Relaxed structures from a DFT study of one Zn atom on free-standing monolayer 1H-MoS2 with a vacancy of one Mo and three of its S neighbours (cut from the upper face)

They can include metastable forms and reference structures, such as a clean host or a free molecule. Learned potentials proposed many of the starting structures, and made any amorphous part.

A slab (Mo26S51Zn), relaxed in r2SCAN+rVV10:
78
Lattice="14.2758 8.2421 0 -14.2758 8.2421 0 0 0 17" pbc="T T F"
S -1.59 4.545 6.905
S 1.643 4.567 6.924
S 9.529 7.322 6.903
S 11.09 10.065 6.894
S -3.148 12.754 6.923
S 0.11 1.741 6.983
S -4.769 4.557 6.984
S 4.776 4.561 6.973
S -9.575 7.3 6.985
S -6.355 7.3 6.99
S -3.174 7.295 6.974
S 0.012 7.303 6.963
S 3.193 7.315 6.979
S 6.356 7.32 6.974
S -11.069 9.996 6.951
S -4.751 10.037 6.979
S -1.575 10.044 6.973
S -7.921 10.052 6.975
S 1.596 10.052 6.975
S 4.763 10.073 6.99
S 7.931 10.07 6.984
S -6.333 12.798 6.962
S 0.071 12.808 6.951
S 6.322 12.818 7.011
S 3.153 12.862 6.985
S -1.472 15.491 6.971
Mo -1.572 2.702 8.408
Mo 1.623 2.762 8.439
Mo 11.135 8.227 8.407
Mo -1.595 13.677 8.437
Mo 0.014 5.437 8.486
Mo -3.154 5.452 8.518
Mo 3.185 5.476 8.531
Mo 6.363 5.483 8.522
Mo -7.948 8.224 8.534
Mo -4.756 8.212 8.54
Mo -1.58 8.209 8.523
Mo 1.598 8.217 8.529
Mo 4.772 8.231 8.54
Mo 7.963 8.224 8.517
Mo -9.505 10.973 8.526
Mo -6.33 10.968 8.528
Mo -3.163 10.964 8.53
Mo 0.006 10.965 8.526
Mo 3.165 10.99 8.535
Mo 9.54 10.96 8.524
Mo -4.716 13.729 8.485
Mo -6.347 5.476 8.552
Mo -11.121 8.242 8.553
Zn 13.952 8.403 8.573
Mo 6.347 10.977 8.551
Mo 1.564 13.73 8.555
Mo 4.718 13.745 8.557
S 1.305 15.715 9.843
S -1.536 4.461 10.026
S 9.63 7.317 10.024
S 11.227 9.985 10.02
S 3.107 1.851 10.072
S -4.734 4.543 10.088
S 1.564 4.524 10.055
S 4.779 4.561 10.084
S -6.354 7.312 10.098
S -3.156 7.28 10.083
S 0.006 7.267 10.061
S 3.182 7.303 10.091
S 6.379 7.312 10.082
S -9.572 7.362 10.103
S -1.574 10.042 10.084
S 7.96 10.046 10.087
S -7.927 10.063 10.084
S -4.747 10.054 10.091
S 1.584 10.053 10.084
S 4.753 10.065 10.098
S -6.304 12.822 10.06
S -3.15 12.846 10.053
S -0.066 12.846 10.071
S 3.101 12.828 10.103
S 6.328 12.815 10.106

A slab (Mo26S51Zn), relaxed in r2SCAN+rVV10:
78
Lattice="14.2758 8.2421 0 -14.2758 8.2421 0 0 0 17" pbc="T T F"
Zn -1.141 0.664 6.08
S -3.171 1.831 7.708
S -1.616 4.57 7.74
S 1.622 4.57 7.746
S 9.509 7.356 7.74
S -3.147 12.795 7.746
S -7.969 4.601 7.824
S -4.786 4.578 7.809
S 4.768 4.587 7.786
S 7.938 4.586 7.778
S -9.567 7.332 7.802
S -6.36 7.32 7.798
S -3.189 7.321 7.785
S -0.003 7.316 7.778
S 3.18 7.336 7.784
S 6.341 7.343 7.785
S -11.092 10.043 7.76
S -7.927 10.076 7.785
S -4.763 10.062 7.784
S -1.589 10.061 7.786
S 1.586 10.068 7.785
S 4.756 10.089 7.798
S 7.918 10.098 7.809
S 0.032 12.826 7.76
S 3.142 12.861 7.801
S 0.043 1.569 8.227
S -1.338 15.662 8.226
Mo -1.615 2.758 9.253
Mo 1.638 2.79 9.292
Mo 4.764 2.754 9.337
Mo -3.179 5.493 9.343
Mo 0.002 5.46 9.31
Mo 3.177 5.506 9.341
Mo 6.352 5.508 9.335
Mo -7.941 8.249 9.345
Mo -1.594 8.229 9.335
Mo 1.585 8.235 9.337
Mo 7.929 8.248 9.343
Mo 11.079 8.262 9.253
Mo -6.339 10.994 9.337
Mo -3.18 10.98 9.341
Mo -0.003 10.981 9.337
Mo 3.161 10.995 9.345
Mo -1.598 13.671 9.291
Mo -4.728 13.752 9.31
Mo -4.749 2.741 9.351
Mo -9.572 5.526 9.368
Mo -6.363 5.501 9.367
Mo -4.768 8.238 9.35
Mo -11.113 8.286 9.361
Mo 4.757 8.251 9.35
Mo 6.33 11.002 9.367
Mo 1.543 13.723 9.361
S -13.087 7.555 10.249
S -3.053 1.762 10.869
S 3.122 1.862 10.907
S -1.565 4.525 10.863
S -7.967 4.6 10.92
S -4.757 4.571 10.906
S 1.568 4.564 10.882
S 4.769 4.586 10.892
S 7.958 4.6 10.875
S -6.359 7.336 10.914
S -3.174 7.317 10.901
S -0.005 7.293 10.875
S 3.169 7.327 10.902
S 6.351 7.332 10.901
S 9.575 7.335 10.863
S -9.573 7.388 10.914
S -7.929 10.088 10.893
S -4.761 10.076 10.902
S -1.587 10.06 10.892
S 1.575 10.064 10.893
S 4.742 10.081 10.914
S 7.939 10.076 10.906
S -3.169 12.844 10.882
S -0.052 12.849 10.906
S 3.09 12.839 10.914

A slab (Mo26S51Zn), relaxed in r2SCAN+rVV10:
78
Lattice="14.2758 8.2421 0 -14.2758 8.2421 0 0 0 17" pbc="T T F"
S -3.194 1.844 6.895
S -1.599 4.569 6.901
S 1.635 4.589 6.921
S 9.525 7.344 6.908
S -11.079 10.015 6.949
S -3.154 12.775 6.927
S 0.101 1.773 6.96
S -7.962 4.595 7.01
S -4.778 4.577 6.982
S 4.769 4.58 6.973
S -9.583 7.32 6.983
S -6.363 7.32 6.988
S -3.183 7.317 6.973
S 0.003 7.325 6.961
S 3.186 7.334 6.978
S 6.35 7.339 6.975
S -7.929 10.073 6.975
S -4.76 10.059 6.979
S -1.585 10.064 6.974
S 1.588 10.072 6.974
S 4.755 10.091 6.989
S 7.923 10.089 6.984
S -6.339 12.82 6.965
S 0.061 12.825 6.95
S 3.145 12.879 6.983
S -1.466 15.518 6.999
Mo -1.58 2.727 8.406
Mo 1.608 2.782 8.433
Mo 11.129 8.251 8.413
Mo -1.6 13.691 8.443
Mo -4.745 2.739 8.524
Mo 4.76 2.751 8.525
Mo -6.356 5.496 8.55
Mo -3.163 5.473 8.516
Mo 0.005 5.459 8.483
Mo 3.177 5.495 8.529
Mo 6.355 5.503 8.524
Mo -7.957 8.244 8.533
Mo -4.765 8.233 8.539
Mo -1.589 8.228 8.522
Mo 1.59 8.236 8.528
Mo 7.955 8.244 8.52
Mo 4.764 8.251 8.54
Mo -6.339 10.989 8.53
Mo -3.172 10.983 8.532
Mo -0.002 10.983 8.526
Mo 3.158 11.009 8.533
Mo -4.723 13.75 8.49
Zn -0.328 0.229 8.589
Mo -9.567 5.523 8.555
Mo -11.129 8.26 8.552
Mo 6.338 10.997 8.551
Mo 1.554 13.745 8.551
S 1.297 15.733 9.834
S -3.057 1.769 10.021
S -1.544 4.484 10.024
S 9.622 7.339 10.029
S 3.093 1.872 10.068
S 1.553 4.543 10.051
S -7.956 4.593 10.105
S -4.742 4.565 10.086
S 4.769 4.58 10.083
S 7.964 4.6 10.063
S -6.362 7.331 10.097
S -3.165 7.3 10.082
S -0.002 7.286 10.06
S 3.173 7.322 10.09
S 6.37 7.332 10.084
S -9.58 7.382 10.102
S -7.938 10.082 10.083
S -4.757 10.072 10.092
S -1.582 10.06 10.084
S 1.577 10.071 10.083
S 4.745 10.085 10.098
S 7.952 10.067 10.088
S 3.092 12.846 10.102
S -3.158 12.862 10.058
S -0.07 12.861 10.075

A slab (Mo26S51Zn), relaxed in r2SCAN+rVV10:
78
Lattice="14.2758 8.2421 0 -14.2758 8.2421 0 0 0 17" pbc="T T F"
S 0.011 1.958 6.805
S -11.052 10.093 6.945
S 0.01 12.759 6.942
S -1.659 15.511 6.857
S -3.23 1.867 6.955
S -1.618 4.613 6.975
S 1.626 4.627 6.97
S -9.456 7.332 6.987
S 9.48 7.34 6.981
S -3.193 12.76 6.971
S 3.199 12.761 6.986
S -4.768 4.585 7.064
S 4.778 4.572 7.066
S -6.32 7.326 7.08
S -3.172 7.336 7.078
S 0.005 7.34 7.061
S 3.184 7.328 7.08
S 6.339 7.319 7.08
S 4.772 10.049 7.08
S -7.914 10.078 7.074
S -4.757 10.062 7.08
S -1.572 10.058 7.065
S 1.591 10.053 7.073
S 7.921 10.076 7.066
S -6.351 12.811 7.064
S 6.359 12.811 7.069
S -12.847 7.417 7.357
Zn -0.456 0.313 8.359
Mo -1.598 2.751 8.447
Mo 1.572 2.755 8.394
Mo -1.597 13.732 8.399
Mo -11.034 8.244 8.465
Mo 11.103 8.255 8.455
Mo 1.617 13.669 8.46
Mo -4.751 2.743 8.6
Mo -9.539 5.506 8.581
Mo -6.339 5.496 8.631
Mo -3.164 5.486 8.609
Mo 0 5.461 8.56
Mo 3.171 5.476 8.611
Mo 6.352 5.489 8.631
Mo -7.921 8.234 8.623
Mo -4.748 8.242 8.647
Mo -1.579 8.238 8.63
Mo 1.59 8.23 8.632
Mo 4.765 8.23 8.647
Mo 7.946 8.237 8.612
Mo -9.531 10.978 8.604
Mo -6.334 10.99 8.633
Mo -3.159 10.997 8.612
Mo 0.002 11.004 8.604
Mo 3.184 10.981 8.622
Mo 6.346 10.982 8.632
Mo -4.726 13.754 8.565
S -3.058 1.771 10.076
S 3.003 1.752 10.064
S -1.544 4.476 10.098
S 1.542 4.462 10.083
S -9.581 7.336 10.131
S 9.63 7.343 10.103
S -3.094 12.908 10.088
S 3.13 12.868 10.128
S -0.013 13.006 10.067
S -7.958 4.593 10.163
S -4.74 4.561 10.175
S 4.747 4.552 10.173
S -6.347 7.325 10.195
S -3.153 7.305 10.19
S 0.003 7.274 10.162
S 3.166 7.294 10.191
S 6.373 7.318 10.191
S -7.95 10.071 10.173
S -4.736 10.092 10.191
S -1.57 10.094 10.173
S 1.579 10.088 10.173
S 4.757 10.073 10.195
S 7.957 10.066 10.176
S -6.297 12.843 10.163

A slab (Mo26S51Zn), relaxed in r2SCAN+rVV10:
78
Lattice="14.2758 8.2421 0 -14.2758 8.2421 0 0 0 17" pbc="T T F"
S -0.001 2.089 6.722
S -3.214 1.86 7.028
S 3.212 1.86 7.029
S -1.624 4.641 7.034
S 1.622 4.642 7.034
S -0.001 12.728 7.027
S -4.778 4.574 7.14
S 4.776 4.574 7.141
S -9.487 7.335 7.076
S 9.485 7.335 7.077
S -0.001 7.352 7.13
S -3.193 12.748 7.067
S 3.19 12.748 7.066
S -6.343 7.316 7.163
S -3.187 7.332 7.156
S 3.184 7.331 7.157
S 6.34 7.316 7.163
S -4.772 10.046 7.162
S -1.586 10.046 7.154
S 1.584 10.046 7.154
S 4.77 10.046 7.162
S -7.924 10.069 7.155
S 7.921 10.069 7.154
S -6.348 12.806 7.152
S 6.345 12.806 7.151
S -1.485 15.606 7.302
S 1.482 15.606 7.303
Zn -0.001 0.565 8.467
Mo -1.568 2.772 8.469
Mo 1.565 2.772 8.47
Mo -1.595 13.658 8.531
Mo 1.593 13.657 8.531
Mo -0.001 5.474 8.62
Mo -11.083 8.246 8.555
Mo 11.081 8.246 8.555
Mo -4.741 2.736 8.68
Mo 4.738 2.736 8.68
Mo -6.351 5.485 8.711
Mo -3.173 5.48 8.682
Mo 3.17 5.48 8.682
Mo 6.349 5.485 8.712
Mo -7.946 8.228 8.705
Mo -4.765 8.228 8.728
Mo -1.588 8.226 8.711
Mo 1.586 8.226 8.711
Mo 4.762 8.228 8.728
Mo 7.943 8.229 8.705
Mo -6.344 10.978 8.716
Mo -3.179 10.972 8.703
Mo -0.001 10.984 8.694
Mo 3.176 10.973 8.702
Mo 6.342 10.978 8.716
Mo -4.724 13.743 8.664
Mo 4.721 13.743 8.663
S -3.011 1.776 10.137
S 3.008 1.775 10.138
S -1.536 4.469 10.152
S 1.533 4.469 10.152
S -9.616 7.333 10.208
S -0.001 7.269 10.239
S 9.613 7.333 10.208
S -6.308 12.831 10.247
S 6.306 12.831 10.247
S -3.117 12.861 10.2
S 3.114 12.861 10.2
S -0.001 12.978 10.174
S -4.743 4.552 10.251
S 4.74 4.552 10.252
S -6.368 7.313 10.275
S -3.165 7.289 10.268
S 3.162 7.29 10.269
S 6.365 7.313 10.275
S -7.965 10.064 10.257
S -4.756 10.068 10.278
S -1.582 10.072 10.259
S 1.579 10.072 10.259
S 4.753 10.068 10.278
S 7.962 10.064 10.256
